Relaxed structures from a DFT study of these cases:
- the reaction OH* + BuNH2 → C4H10N* + H2O (BuNH2 = butylamine) on amorphous HfO2 with 6.7 OH per nm²
- the reaction BuNH2 → C4H10N* + H* (by N-H scission; BuNH2 = butylamine) on amorphous HfO2 with 6.7 OH per nm²
- butylamine adsorbed on amorphous HfO2 with 6.7 OH per nm²

They can include metastable forms and reference structures, such as a clean host or a free molecule. Learned potentials proposed many of the starting structures, and made any amorphous part.

A slab (C4H25Hf28NO63), relaxed in r2SCAN+rVV10 with the first 49 atoms held:
121
Lattice="11.0452 0 0 -0.3012 10.8186 0 0 0 35" pbc="T T F"
H 3.936 6.808 6
O 4.146 7.474 6.655
H 0.503 1.544 7.021
H 2.618 3.776 7.006
O 1.034 0.885 7.479
O 1.971 3.436 7.627
H 6.892 8.544 7.691
O 1.544 9.102 7.87
O 9.528 8.735 8.066
Hf 3.057 7.979 8.209
H 4.377 10.627 8.22
O 2.018 6.307 8.3
O 4.565 9.685 8.312
O 6.901 8.256 8.61
Hf -0.088 9.996 8.558
O 10.165 4.413 8.75
Hf 2.333 1.742 8.914
O 4.261 1.958 8.916
Hf 1.026 4.792 8.981
H 6.879 6.044 8.958
O 9.872 0.572 9.287
O 6.962 5.309 9.578
O 7.57 2.533 9.751
Hf 8.725 8.243 9.782
O 1.72 0.124 9.932
Hf 5.617 9.168 10.042
O 1.548 3.061 10.13
Hf 8.717 4.309 10.109
O 3.958 7.954 10.117
Hf 5.618 2.347 10.356
O 9.403 6.454 10.39
O 10.53 9.066 10.431
O 5.564 0.263 10.567
Hf 8.797 1.012 10.78
O 7.66 9.826 10.836
O 0.983 5.385 10.872
O 5.046 4.194 10.951
O 6.887 7.56 10.973
O 9.74 2.813 11.216
Hf 6.206 5.764 11.69
O 1.466 8.172 11.661
Hf 0.732 10.249 11.7
Hf -0.152 6.857 11.828
Hf 0.517 3.438 11.92
O 7.726 4.499 11.956
O 4.279 2.08 12.061
O 6.846 1.814 12.203
Hf 3.387 7.977 12.179
O 5.192 9.052 12.168
O 9.971 0.16 12.244
O 0.99 1.481 12.34
O 4.176 6.114 12.331
O 2.791 10.16 12.542
Hf 5.185 0.302 12.639
O 10.293 5.039 12.593
Hf 4.03 3.997 12.772
O 9.399 8.092 12.794
Hf 7.371 8.721 12.767
O 2.087 3.887 13.158
O 6.737 6.893 13.478
O 6.678 10.467 13.548
Hf 7.48 3.121 13.602
O 5.781 4.259 13.604
O 0.447 9.895 13.722
O 0.387 6.867 13.921
Hf 10.781 1.058 13.97
O 8.854 1.715 14.23
O -0.077 3.152 14.216
O 3.01 8.107 14.249
O 4.379 0.194 14.498
Hf 10.222 5.145 14.578
Hf 10.147 8.581 14.74
Hf 2.239 10.074 14.741
O 8.288 4.667 14.833
H 5.812 4.847 14.926
O 7.948 8.761 14.865
O 3.199 5.218 15.016
O 1.556 1.229 15.079
O 6.538 1.897 15.103
Hf 1.856 3.319 15.146
Hf 7.948 0.161 15.243
O 3.896 2.878 15.259
Hf 7.415 6.692 15.381
Hf 1.918 6.803 15.38
O 9.656 10.507 15.368
O 9.454 6.823 15.623
O 0.74 5.036 15.822
O 5.894 5.278 15.855
O 0.978 8.613 15.871
Hf 4.903 1.313 16.058
O 6.102 10.615 16.649
O 3.116 10.631 16.683
H 10.518 1.993 16.78
H 8.123 2.483 16.779
Hf 4.177 4.667 16.778
H 5.967 9.671 16.856
O 6.601 7.634 16.951
N 8.499 1.605 17.133
O 2.347 3.57 17.242
O 2.947 6.442 17.179
H 6.018 7.12 17.53
H 2.573 10.549 17.471
C 9.869 1.805 17.641
O 5.028 2.771 17.62
H 1.675 4.158 17.608
H 9.977 10.536 17.719
H 7.888 1.33 17.898
H 1.356 1.084 17.953
H 3.154 6.891 18.002
H 9.923 2.692 18.285
C 10.369 0.581 18.382
O 4.884 5.488 18.499
H 4.93 2.72 18.572
H 1.009 9.462 18.555
C 0.777 0.728 18.813
H 5.653 5.12 18.939
H 9.734 0.39 19.256
C 1.05 10.233 19.332
H 0.867 1.508 19.577
H 2.088 10.343 19.661
H 0.48 9.863 20.188

A slab (C4H25Hf28NO63), relaxed in r2SCAN+rVV10 with the first 49 atoms held:
121
Lattice="11.0452 0 0 -0.3012 10.8186 0 0 0 35" pbc="T T F"
H 3.936 6.808 6
O 4.146 7.474 6.655
H 0.503 1.544 7.021
H 2.618 3.776 7.006
O 1.034 0.885 7.479
O 1.971 3.436 7.627
H 6.892 8.544 7.691
O 1.544 9.102 7.87
O 9.528 8.735 8.066
Hf 3.057 7.979 8.209
H 4.377 10.627 8.22
O 2.018 6.307 8.3
O 4.565 9.685 8.312
O 6.901 8.256 8.61
Hf -0.088 9.996 8.558
O 10.165 4.413 8.75
Hf 2.333 1.742 8.914
O 4.261 1.958 8.916
Hf 1.026 4.792 8.981
H 6.879 6.044 8.958
O 9.872 0.572 9.287
O 6.962 5.309 9.578
O 7.57 2.533 9.751
Hf 8.725 8.243 9.782
O 1.72 0.124 9.932
Hf 5.617 9.168 10.042
O 1.548 3.061 10.13
Hf 8.717 4.309 10.109
O 3.958 7.954 10.117
Hf 5.618 2.347 10.356
O 9.403 6.454 10.39
O 10.53 9.066 10.431
O 5.564 0.263 10.567
Hf 8.797 1.012 10.78
O 7.66 9.826 10.836
O 0.983 5.385 10.872
O 5.046 4.194 10.951
O 6.887 7.56 10.973
O 9.74 2.813 11.216
Hf 6.206 5.764 11.69
O 1.466 8.172 11.661
Hf 0.732 10.249 11.7
Hf -0.152 6.857 11.828
Hf 0.517 3.438 11.92
O 7.726 4.499 11.956
O 4.279 2.08 12.061
O 6.846 1.814 12.203
Hf 3.387 7.977 12.179
O 5.192 9.052 12.168
O 9.976 0.158 12.239
O 0.99 1.483 12.341
O 4.174 6.113 12.331
O 2.792 10.164 12.544
Hf 5.184 0.301 12.64
O 10.294 5.038 12.595
Hf 4.028 3.996 12.773
O 9.399 8.092 12.794
Hf 7.37 8.72 12.767
O 2.083 3.888 13.162
O 6.738 6.892 13.478
O 6.68 10.468 13.544
Hf 7.48 3.122 13.601
O 5.781 4.262 13.601
O 0.45 9.897 13.721
O 0.389 6.867 13.92
Hf 10.78 1.058 13.967
O 8.854 1.713 14.214
O -0.08 3.151 14.228
O 3.012 8.109 14.249
O 4.391 0.174 14.507
Hf 10.226 5.147 14.58
Hf 10.147 8.583 14.738
Hf 2.239 10.077 14.743
O 8.292 4.666 14.837
H 5.81 4.854 14.918
O 7.948 8.761 14.865
O 3.198 5.22 15.016
O 1.552 1.227 15.08
O 6.543 1.898 15.1
Hf 1.854 3.318 15.15
Hf 7.944 0.165 15.24
O 3.897 2.878 15.245
Hf 7.419 6.692 15.383
Hf 1.919 6.806 15.38
O 9.655 10.507 15.361
O 9.459 6.826 15.626
O 0.742 5.037 15.826
O 5.892 5.285 15.848
O 0.98 8.616 15.865
Hf 4.904 1.322 16.055
H 8.486 2.541 16.7
O 6.101 10.621 16.65
O 3.089 10.679 16.7
Hf 4.18 4.673 16.775
H 5.968 9.68 16.868
H 10.627 1.456 17.014
O 6.617 7.628 16.962
N 8.549 1.609 17.104
O 2.354 3.565 17.243
O 2.949 6.443 17.179
H 2.479 10.736 17.44
H 6.033 7.114 17.541
O 5.036 2.779 17.616
H 1.684 4.153 17.611
H 0.467 10.377 17.695
C 9.848 1.415 17.78
H 7.795 1.548 17.783
H 9.079 10.141 17.848
H 3.159 6.895 18
C 9.902 0.06 18.469
H 10.049 2.219 18.498
O 4.893 5.496 18.493
H 4.922 2.725 18.567
H 10.62 8.28 18.64
C -0.013 10.4 18.678
H 5.659 5.119 18.93
H 0.831 0.305 19.299
C 0.06 9.01 19.293
H 9.365 0.097 19.424
H 1.095 8.69 19.43
H 10.611 8.977 20.267

A slab (C4H25Hf28NO63), relaxed in r2SCAN+rVV10 with the first 49 atoms held:
121
Lattice="11.0452 0 0 -0.3012 10.8186 0 0 0 35" pbc="T T F"
H 3.936 6.808 6
O 4.146 7.474 6.655
H 0.503 1.544 7.021
H 2.618 3.776 7.006
O 1.034 0.885 7.479
O 1.971 3.436 7.627
H 6.892 8.544 7.691
O 1.544 9.102 7.87
O 9.528 8.735 8.066
Hf 3.057 7.979 8.209
H 4.377 10.627 8.22
O 2.018 6.307 8.3
O 4.565 9.685 8.312
O 6.901 8.256 8.61
Hf -0.088 9.996 8.558
O 10.165 4.413 8.75
Hf 2.333 1.742 8.914
O 4.261 1.958 8.916
Hf 1.026 4.792 8.981
H 6.879 6.044 8.958
O 9.872 0.572 9.287
O 6.962 5.309 9.578
O 7.57 2.533 9.751
Hf 8.725 8.243 9.782
O 1.72 0.124 9.932
Hf 5.617 9.168 10.042
O 1.548 3.061 10.13
Hf 8.717 4.309 10.109
O 3.958 7.954 10.117
Hf 5.618 2.347 10.356
O 9.403 6.454 10.39
O 10.53 9.066 10.431
O 5.564 0.263 10.567
Hf 8.797 1.012 10.78
O 7.66 9.826 10.836
O 0.983 5.385 10.872
O 5.046 4.194 10.951
O 6.887 7.56 10.973
O 9.74 2.813 11.216
Hf 6.206 5.764 11.69
O 1.466 8.172 11.661
Hf 0.732 10.249 11.7
Hf -0.152 6.857 11.828
Hf 0.517 3.438 11.92
O 7.726 4.499 11.956
O 4.279 2.08 12.061
O 6.846 1.814 12.203
Hf 3.387 7.977 12.179
O 5.192 9.052 12.168
O 9.966 0.168 12.258
O 0.993 1.486 12.343
O 4.18 6.119 12.341
O 2.794 10.185 12.549
Hf 5.15 0.297 12.631
O 10.29 5.044 12.6
Hf 7.387 8.698 12.743
Hf 4.039 3.975 12.81
O 9.412 8.102 12.795
O 2.078 3.952 13.145
O 6.753 6.892 13.468
O 6.698 10.466 13.482
Hf 7.496 3.139 13.585
O 5.81 4.286 13.597
O 0.454 9.914 13.731
O 0.392 6.876 13.923
Hf 10.789 1.065 13.985
O -0.066 3.157 14.21
O 3.012 8.124 14.247
O 8.864 1.733 14.263
O 4.458 0.13 14.527
Hf 10.238 5.157 14.586
Hf 10.164 8.61 14.755
O 7.941 8.773 14.843
Hf 2.265 10.1 14.758
O 8.302 4.679 14.851
H 5.809 4.904 14.9
O 3.884 2.839 15.01
O 3.215 5.249 15.044
Hf 7.901 0.141 15.138
O 1.559 1.233 15.072
O 6.579 1.904 15.09
Hf 1.87 3.33 15.118
Hf 7.44 6.72 15.385
Hf 1.919 6.821 15.377
O 9.623 10.53 15.4
O 9.478 6.845 15.623
O 0.757 5.032 15.826
O 5.888 5.353 15.822
O 0.991 8.644 15.864
Hf 4.894 1.428 16.03
O 3.124 10.765 16.698
O 6.212 10.762 16.691
H 7.937 3.598 16.838
Hf 4.204 4.783 16.815
H 9.918 2.045 17.046
O 6.721 7.616 17.012
H 6.078 9.854 17.011
O 2.467 3.523 17.184
O 2.905 6.508 17.2
H 0.766 0.38 17.344
H 2.815 0.037 17.436
O 5.143 2.963 17.46
H 1.773 4.021 17.633
H 6.125 7.122 17.599
H 6.101 3.208 17.707
N 7.721 3.549 17.835
H 3.088 6.993 18.008
C 9.793 2.116 18.137
H 7.739 1.496 18.156
H 8.086 4.404 18.244
C 0.686 0.506 18.426
H 9.645 0.003 18.481
C 8.328 2.368 18.459
H 10.401 2.971 18.464
O 4.93 5.679 18.475
H 1.36 1.315 18.726
C 10.292 0.833 18.791
H 0.713 10.399 18.904
H 5.561 5.183 19.004
H 8.197 2.458 19.542
H 10.183 0.919 19.878

A slab (C4H25Hf28NO63), relaxed in r2SCAN+rVV10 with the first 49 atoms held:
121
Lattice="11.0452 0 0 -0.3012 10.8186 0 0 0 35" pbc="T T F"
H 3.936 6.808 6
O 4.146 7.474 6.655
H 0.503 1.544 7.021
H 2.618 3.776 7.006
O 1.034 0.885 7.479
O 1.971 3.436 7.627
H 6.892 8.544 7.691
O 1.544 9.102 7.87
O 9.528 8.735 8.066
Hf 3.057 7.979 8.209
H 4.377 10.627 8.22
O 2.018 6.307 8.3
O 4.565 9.685 8.312
O 6.901 8.256 8.61
Hf -0.088 9.996 8.558
O 10.165 4.413 8.75
Hf 2.333 1.742 8.914
O 4.261 1.958 8.916
Hf 1.026 4.792 8.981
H 6.879 6.044 8.958
O 9.872 0.572 9.287
O 6.962 5.309 9.578
O 7.57 2.533 9.751
Hf 8.725 8.243 9.782
O 1.72 0.124 9.932
Hf 5.617 9.168 10.042
O 1.548 3.061 10.13
Hf 8.717 4.309 10.109
O 3.958 7.954 10.117
Hf 5.618 2.347 10.356
O 9.403 6.454 10.39
O 10.53 9.066 10.431
O 5.564 0.263 10.567
Hf 8.797 1.012 10.78
O 7.66 9.826 10.836
O 0.983 5.385 10.872
O 5.046 4.194 10.951
O 6.887 7.56 10.973
O 9.74 2.813 11.216
Hf 6.206 5.764 11.69
O 1.466 8.172 11.661
Hf 0.732 10.249 11.7
Hf -0.152 6.857 11.828
Hf 0.517 3.438 11.92
O 7.726 4.499 11.956
O 4.279 2.08 12.061
O 6.846 1.814 12.203
Hf 3.387 7.977 12.179
O 5.192 9.052 12.168
O 9.966 0.167 12.258
O 0.99 1.483 12.343
O 4.176 6.115 12.335
O 2.795 10.183 12.549
Hf 5.151 0.297 12.633
O 10.293 5.042 12.594
Hf 7.383 8.695 12.745
Hf 4.035 3.988 12.792
O 9.408 8.095 12.794
O 2.082 3.924 13.149
O 6.741 6.889 13.469
O 6.694 10.462 13.484
Hf 7.492 3.134 13.595
O 5.796 4.268 13.601
O 0.453 9.909 13.73
O 0.393 6.874 13.921
Hf 10.792 1.064 13.988
O -0.069 3.158 14.214
O 3.013 8.115 14.244
O 8.863 1.727 14.259
O 4.454 0.112 14.534
Hf 10.231 5.159 14.579
O 8.293 4.696 14.814
Hf 10.159 8.599 14.752
O 7.938 8.768 14.84
Hf 2.254 10.088 14.764
H 5.809 4.881 14.912
O 3.212 5.225 15.035
Hf 7.907 0.14 15.135
O 1.565 1.233 15.075
O 6.568 1.882 15.081
O 3.89 2.849 15.122
Hf 1.864 3.334 15.131
Hf 7.43 6.704 15.384
Hf 1.93 6.808 15.379
O 9.626 10.52 15.39
O 9.47 6.843 15.623
O 0.749 5.043 15.825
O 5.892 5.321 15.835
O 0.993 8.632 15.865
Hf 4.898 1.388 16.041
O 3.109 10.733 16.706
O 6.264 10.776 16.748
Hf 4.209 4.718 16.817
O 6.685 7.626 16.99
H 6.142 9.856 17.045
H 9.419 1.418 17.146
H 10.346 2.898 17.111
H 7.97 3.412 17.053
O 2.398 3.569 17.209
O 2.942 6.48 17.187
H 2.795 0.008 17.439
O 5.054 2.869 17.53
H 1.72 4.139 17.593
H 6.109 7.118 17.583
C 9.675 2.302 17.746
H 0.256 0.093 18.021
C 8.413 3.115 18.008
H 3.13 6.957 17.999
H 1.304 1.516 18.055
H 5.844 2.832 18.149
H 7.322 1.439 18.466
H 8.658 4.038 18.545
O 4.936 5.596 18.486
C 0.572 0.945 18.63
N 7.378 2.406 18.784
C 10.423 1.827 18.984
H 5.58 5.126 19.021
H 1.062 0.564 19.529
H 9.739 1.264 19.629
H 10.755 2.694 19.568
H 7.626 2.368 19.766

A slab (H14Hf28O63), relaxed in r2SCAN+rVV10 with the first 49 atoms held:
105
Lattice="11.0452 0 0 -0.3012 10.8186 0 0 0 35" pbc="T T F"
H 3.936 6.808 6
O 4.146 7.474 6.655
H 0.503 1.544 7.021
H 2.618 3.776 7.006
O 1.034 0.885 7.479
O 1.971 3.436 7.627
H 6.892 8.544 7.691
O 1.544 9.102 7.87
O 9.528 8.735 8.066
Hf 3.057 7.979 8.209
H 4.377 10.627 8.22
O 2.018 6.307 8.3
O 4.565 9.685 8.312
O 6.901 8.256 8.61
Hf -0.088 9.996 8.558
O 10.165 4.413 8.75
Hf 2.333 1.742 8.914
O 4.261 1.958 8.916
Hf 1.026 4.792 8.981
H 6.879 6.044 8.958
O 9.872 0.572 9.287
O 6.962 5.309 9.578
O 7.57 2.533 9.751
Hf 8.725 8.243 9.782
O 1.72 0.124 9.932
Hf 5.617 9.168 10.042
O 1.548 3.061 10.13
Hf 8.717 4.309 10.109
O 3.958 7.954 10.117
Hf 5.618 2.347 10.356
O 9.403 6.454 10.39
O 10.53 9.066 10.431
O 5.564 0.263 10.567
Hf 8.797 1.012 10.78
O 7.66 9.826 10.836
O 0.983 5.385 10.872
O 5.046 4.194 10.951
O 6.887 7.56 10.973
O 9.74 2.813 11.216
Hf 6.206 5.764 11.69
O 1.466 8.172 11.661
Hf 0.732 10.249 11.7
Hf -0.152 6.857 11.828
Hf 0.517 3.438 11.92
O 7.726 4.499 11.956
O 4.279 2.08 12.061
O 6.846 1.814 12.203
Hf 3.387 7.977 12.179
O 5.192 9.052 12.168
O 9.958 0.164 12.262
O 0.98 1.478 12.339
O 4.173 6.113 12.329
O 2.797 10.178 12.55
Hf 5.154 0.3 12.635
O 10.298 5.037 12.594
Hf 7.383 8.696 12.745
Hf 4.025 4.006 12.764
O 9.406 8.091 12.791
O 2.09 3.868 13.161
O 6.732 6.884 13.467
O 6.69 10.458 13.488
Hf 7.48 3.125 13.611
O 5.77 4.238 13.61
O 0.451 9.903 13.728
O 0.39 6.87 13.917
Hf 10.791 1.063 13.991
O -0.07 3.154 14.232
O 3.019 8.109 14.24
O 8.86 1.724 14.26
O 4.432 0.152 14.533
Hf 10.225 5.152 14.58
O 8.281 4.697 14.801
Hf 10.158 8.593 14.752
O 7.94 8.762 14.835
Hf 2.249 10.084 14.76
H 5.795 4.863 14.927
O 3.202 5.195 15.015
Hf 7.914 0.127 15.14
O 1.574 1.224 15.069
O 6.564 1.863 15.094
Hf 1.864 3.329 15.165
O 3.903 2.857 15.318
Hf 7.419 6.692 15.378
Hf 1.931 6.8 15.374
O 9.63 10.518 15.392
O 9.46 6.837 15.618
O 0.747 5.05 15.82
O 5.88 5.306 15.845
O 0.994 8.618 15.858
Hf 4.932 1.321 16.091
O 3.117 10.674 16.709
O 6.25 10.699 16.713
Hf 4.189 4.668 16.806
O 6.643 7.639 16.96
H 6.157 9.772 17.004
O 2.963 6.459 17.164
O 2.349 3.589 17.25
H 6.062 7.135 17.549
H 2.515 10.723 17.457
O 5.055 2.802 17.617
H 1.68 4.162 17.641
H 3.162 6.915 17.984
H 5.5 2.809 18.464
O 4.898 5.53 18.497
H 5.596 5.189 19.058

A slab (H14Hf28O63), relaxed in r2SCAN+rVV10 with the first 49 atoms held:
105
Lattice="11.0452 0 0 -0.3012 10.8186 0 0 0 35" pbc="T T F"
H 3.936 6.808 6
O 4.147 7.473 6.655
H 0.503 1.544 7.021
H 2.618 3.776 7.005
O 1.034 0.885 7.479
O 1.971 3.436 7.627
H 6.892 8.544 7.691
O 1.544 9.102 7.869
O 9.528 8.735 8.066
Hf 3.057 7.979 8.209
H 4.377 10.627 8.22
O 2.018 6.307 8.3
O 4.565 9.685 8.311
O 6.901 8.257 8.61
Hf -0.088 9.996 8.559
O 10.165 4.413 8.75
Hf 2.333 1.742 8.914
O 4.261 1.958 8.916
Hf 1.026 4.792 8.981
H 6.879 6.044 8.958
O 9.872 0.572 9.287
O 6.962 5.309 9.578
O 7.571 2.533 9.751
Hf 8.725 8.243 9.782
O 1.72 0.124 9.932
Hf 5.617 9.168 10.042
O 1.548 3.061 10.13
Hf 8.717 4.309 10.109
O 3.958 7.954 10.117
Hf 5.618 2.347 10.356
O 9.403 6.454 10.389
O 10.53 9.066 10.431
O 5.564 0.263 10.567
Hf 8.797 1.012 10.78
O 7.66 9.826 10.836
O 0.983 5.385 10.872
O 5.046 4.194 10.951
O 6.887 7.56 10.973
O 9.74 2.813 11.216
Hf 6.206 5.764 11.69
O 1.466 8.172 11.661
Hf 0.733 10.249 11.7
Hf -0.152 6.857 11.828
Hf 0.517 3.438 11.92
O 7.726 4.499 11.956
O 4.279 2.079 12.061
O 6.846 1.814 12.203
Hf 3.387 7.977 12.179
O 5.192 9.052 12.168
O 9.961 0.166 12.26
O 0.985 1.481 12.341
O 4.172 6.112 12.332
O 2.795 10.179 12.549
Hf 5.157 0.299 12.636
O 10.294 5.038 12.593
Hf 7.384 8.694 12.744
Hf 4.031 3.996 12.775
O 9.407 8.093 12.792
O 2.088 3.899 13.16
O 6.737 6.884 13.468
O 6.696 10.46 13.482
Hf 7.478 3.129 13.609
O 5.778 4.259 13.615
O 0.45 9.904 13.728
O 0.391 6.869 13.914
Hf 10.788 1.063 13.989
O -0.069 3.154 14.221
O 3.017 8.109 14.239
O 8.861 1.73 14.263
O 4.44 0.128 14.533
Hf 10.224 5.149 14.579
O 8.28 4.701 14.81
Hf 10.156 8.598 14.752
O 7.939 8.761 14.836
Hf 2.248 10.086 14.76
H 5.779 4.894 14.938
O 3.204 5.209 15.046
Hf 7.91 0.132 15.138
O 1.566 1.223 15.072
O 6.558 1.863 15.074
O 3.893 2.848 15.237
Hf 1.864 3.326 15.154
Hf 7.43 6.692 15.376
Hf 1.923 6.801 15.359
O 9.626 10.52 15.391
O 9.468 6.838 15.614
O 0.745 5.045 15.819
O 5.867 5.337 15.857
O 0.995 8.619 15.861
Hf 4.923 1.34 16.072
O 3.105 10.703 16.711
O 6.242 10.713 16.705
Hf 4.185 4.688 16.825
O 6.696 7.646 16.983
H 6.148 9.791 17.006
O 2.359 3.576 17.237
O 2.952 6.49 17.178
H 2.48 10.814 17.434
O 5.052 2.815 17.565
H 1.674 4.135 17.621
H 6.191 7.1 17.599
H 2.978 7.024 17.972
H 5.49 2.976 18.405
O 4.934 5.28 18.586
H 4.726 5.966 19.216

A slab (C4H23Hf28NO62), relaxed in r2SCAN+rVV10 with the first 49 atoms held:
118
Lattice="11.0452 0 0 -0.3012 10.8186 0 0 0 35" pbc="T T F"
H 3.936 6.808 6
O 4.147 7.473 6.655
H 0.503 1.544 7.021
H 2.618 3.776 7.005
O 1.034 0.885 7.479
O 1.971 3.436 7.627
H 6.892 8.544 7.691
O 1.544 9.102 7.869
O 9.528 8.735 8.066
Hf 3.057 7.979 8.209
H 4.377 10.627 8.22
O 2.018 6.307 8.3
O 4.565 9.685 8.311
O 6.901 8.257 8.61
Hf -0.088 9.996 8.559
O 10.165 4.413 8.75
Hf 2.333 1.742 8.914
O 4.261 1.958 8.916
Hf 1.026 4.792 8.981
H 6.879 6.044 8.958
O 9.872 0.572 9.287
O 6.962 5.309 9.578
O 7.571 2.533 9.751
Hf 8.725 8.243 9.782
O 1.72 0.124 9.932
Hf 5.617 9.168 10.042
O 1.548 3.061 10.13
Hf 8.717 4.309 10.109
O 3.958 7.954 10.117
Hf 5.618 2.347 10.356
O 9.403 6.454 10.389
O 10.53 9.066 10.431
O 5.564 0.263 10.567
Hf 8.797 1.012 10.78
O 7.66 9.826 10.836
O 0.983 5.385 10.872
O 5.046 4.194 10.951
O 6.887 7.56 10.973
O 9.74 2.813 11.216
Hf 6.206 5.764 11.69
O 1.466 8.172 11.661
Hf 0.733 10.249 11.7
Hf -0.152 6.857 11.828
Hf 0.517 3.438 11.92
O 7.726 4.499 11.956
O 4.279 2.079 12.061
O 6.846 1.814 12.203
Hf 3.387 7.977 12.179
O 5.192 9.052 12.168
O 9.965 0.167 12.259
O 0.988 1.481 12.342
O 4.165 6.111 12.331
Hf 5.158 0.298 12.635
O 10.29 5.036 12.588
O 2.795 10.182 12.551
Hf 4.032 3.995 12.778
O 9.406 8.094 12.795
Hf 7.375 8.678 12.752
O 2.087 3.905 13.159
O 6.721 6.883 13.46
O 6.698 10.453 13.488
Hf 7.471 3.133 13.608
O 5.776 4.268 13.624
O 0.452 9.905 13.728
O 0.407 6.861 13.903
Hf 10.787 1.064 13.985
O -0.067 3.151 14.215
O 3.016 8.114 14.243
O 8.858 1.731 14.263
O 4.445 0.124 14.534
Hf 10.237 5.141 14.571
Hf 10.16 8.602 14.743
O 8.289 4.697 14.821
Hf 2.252 10.087 14.759
H 5.733 4.975 14.938
O 7.929 8.742 14.861
Hf 7.906 0.136 15.137
O 1.565 1.222 15.073
O 6.556 1.864 15.071
O 3.196 5.213 15.052
O 3.893 2.853 15.216
Hf 1.864 3.326 15.15
Hf 7.474 6.662 15.391
Hf 1.923 6.801 15.36
O 9.62 10.518 15.385
O 9.504 6.833 15.589
O 0.744 5.039 15.825
O 5.832 5.406 15.859
O 0.987 8.621 15.862
Hf 4.913 1.354 16.065
O 3.107 10.707 16.711
O 6.233 10.736 16.714
Hf 4.175 4.696 16.839
H 6.091 9.83 17.032
O 2.362 3.557 17.231
O 2.953 6.503 17.178
N 7.061 7.415 17.289
H 2.784 -0.001 17.434
H 8.544 8.875 17.41
O 5.064 2.826 17.553
H 1.675 4.097 17.638
H 6.459 6.858 17.889
H 9.455 6.572 18.024
H 2.902 6.989 18.003
C 8.032 8.166 18.077
H 5.456 2.98 18.417
H 10.682 8.719 18.402
O 4.837 5.21 18.652
C 9.106 7.31 18.754
H 7.54 8.792 18.838
H 0.71 6.541 18.987
H 4.682 5.968 19.213
C 10.302 8.12 19.239
H 8.661 6.748 19.584
C 0.378 7.234 19.767
H 9.99 8.83 20.014
H 1.242 7.821 20.092
H 0.047 6.634 20.617

A slab (C4H23Hf28NO62), relaxed in r2SCAN+rVV10 with the first 49 atoms held:
118
Lattice="11.0452 0 0 -0.3012 10.8186 0 0 0 35" pbc="T T F"
H 3.936 6.808 6
O 4.146 7.474 6.655
H 0.503 1.544 7.021
H 2.618 3.776 7.005
O 1.034 0.885 7.479
O 1.971 3.436 7.627
H 6.892 8.544 7.691
O 1.544 9.102 7.87
O 9.528 8.735 8.066
Hf 3.057 7.979 8.209
H 4.377 10.627 8.22
O 2.018 6.307 8.3
O 4.565 9.685 8.312
O 6.901 8.256 8.61
Hf -0.088 9.996 8.558
O 10.165 4.413 8.75
Hf 2.333 1.742 8.914
O 4.261 1.958 8.916
Hf 1.026 4.792 8.981
H 6.879 6.044 8.958
O 9.872 0.572 9.287
O 6.962 5.309 9.578
O 7.57 2.533 9.751
Hf 8.725 8.243 9.782
O 1.72 0.124 9.932
Hf 5.617 9.168 10.042
O 1.548 3.061 10.13
Hf 8.717 4.309 10.109
O 3.958 7.954 10.117
Hf 5.618 2.347 10.356
O 9.403 6.454 10.39
O 10.53 9.066 10.431
O 5.564 0.263 10.567
Hf 8.797 1.012 10.78
O 7.66 9.826 10.836
O 0.983 5.385 10.872
O 5.046 4.194 10.951
O 6.887 7.56 10.973
O 9.74 2.813 11.216
Hf 6.206 5.764 11.69
O 1.466 8.172 11.661
Hf 0.732 10.249 11.7
Hf -0.152 6.857 11.828
Hf 0.517 3.438 11.92
O 7.726 4.499 11.956
O 4.279 2.08 12.061
O 6.846 1.814 12.203
Hf 3.387 7.977 12.179
O 5.192 9.052 12.168
O 9.958 0.164 12.263
O 0.98 1.477 12.339
O 4.166 6.111 12.325
O 2.795 10.178 12.549
Hf 5.155 0.3 12.632
O 10.295 5.036 12.592
Hf 4.027 4.006 12.77
O 9.406 8.089 12.796
Hf 7.376 8.681 12.751
O 2.089 3.871 13.156
O 6.72 6.884 13.461
O 6.692 10.453 13.491
Hf 7.474 3.131 13.61
O 5.773 4.256 13.617
O 0.45 9.905 13.727
O 0.404 6.863 13.91
Hf 10.788 1.062 13.987
O -0.07 3.152 14.225
O 3.023 8.11 14.243
O 8.857 1.727 14.26
O 4.434 0.143 14.53
Hf 10.236 5.146 14.576
Hf 10.163 8.597 14.747
O 8.291 4.695 14.817
Hf 2.249 10.081 14.757
H 5.751 4.95 14.922
O 7.939 8.748 14.852
O 3.193 5.197 15.011
Hf 7.909 0.133 15.137
O 1.573 1.223 15.068
O 6.561 1.866 15.088
Hf 1.862 3.326 15.156
O 3.905 2.865 15.28
Hf 7.464 6.671 15.392
Hf 1.935 6.797 15.371
O 9.625 10.519 15.393
O 9.495 6.836 15.612
O 0.749 5.042 15.823
O 5.843 5.38 15.845
O 0.996 8.62 15.853
Hf 4.92 1.332 16.075
O 3.115 10.678 16.709
O 6.226 10.713 16.704
Hf 4.18 4.666 16.809
H 6.077 9.794 16.984
O 2.351 3.569 17.24
O 2.962 6.456 17.167
N 6.942 7.471 17.237
H 8.433 8.909 17.469
H 2.505 10.735 17.45
O 5.054 2.799 17.597
H 1.679 4.134 17.639
H 6.231 6.991 17.784
H 3.161 6.9 17.995
C 7.821 8.249 18.099
H 9.347 6.76 18.313
H 0.229 8.441 18.394
H 5.341 2.807 18.51
H 10.21 9.833 18.465
O 4.807 5.426 18.57
H 7.249 8.921 18.76
C 8.752 7.406 18.971
H 5.56 5.105 19.069
C 10.691 9.066 19.075
H 8.135 6.746 19.592
H 0.341 9.574 19.748
C 9.68 8.234 19.859
H 10.217 7.561 20.535
H 9.078 8.89 20.5
